Relaxed structures from a DFT study of the Σ3 (22-1)/(001)[1-10] asymmetric tilt grain boundary in bcc Mo

They can include metastable forms and reference structures, such as a clean host or a free molecule. Learned potentials proposed many of the starting structures, and made any amorphous part.

One form of the boundary (Mo54), relaxed in r2SCAN:
{"group": "C2/m", "cell": {"a": 13.368, "b": 4.456, "c": 28.953, "beta": 98.06}, "sites": [["Mo", "4i", 0.0148, 0.5, 0.4541], ["Mo", "4i", 0.0216, 0, 0.8063], ["Mo", "4i", 0.0317, 0, 0.7088], ["Mo", "4i", 0.0413, 0.5, 0.3625], ["Mo", "4i", 0.042, 0.5, 0.8612], ["Mo", "4i", 0.0584, 0, 0.9179], ["Mo", "4i", 0.0629, 0, 0.6184], ["Mo", "4i", 0.0674, 0.5, 0.2702], ["Mo", "4i", 0.0753, 0.5, 0.9715], ["Mo", "4i", 0.0911, 0, 0.0278], ["Mo", "4i", 0.0915, 0, 0.5276], ["Mo", "4i", 0.1082, 0.5, 0.0813], ["Mo", "4i", 0.1197, 0, 0.4357], ["Mo", "4i", 0.1253, 0, 0.1375], ["Mo", "4i", 0.1375, 0.5, 0.1873], ["Mo", "4i", 0.1418, 0.5, 0.6923], ["Mo", "4i", 0.1474, 0, 0.3443], ["Mo", "4i", 0.169, 0, 0.2516], ["Mo", "4i", 0.1693, 0.5, 0.6008], ["Mo", "4i", 0.1896, 0.5, 0.8089], ["Mo", "4i", 0.1967, 0.5, 0.5092], ["Mo", "4i", 0.1998, 0, 0.7594], ["Mo", "4i", 0.2071, 0, 0.8628], ["Mo", "4i", 0.2243, 0.5, 0.9176], ["Mo", "4i", 0.2252, 0.5, 0.4173], ["Mo", "4i", 0.2417, 0, 0.9726], ["Mo", "4i", 0.2491, 0, 0.6734]]}
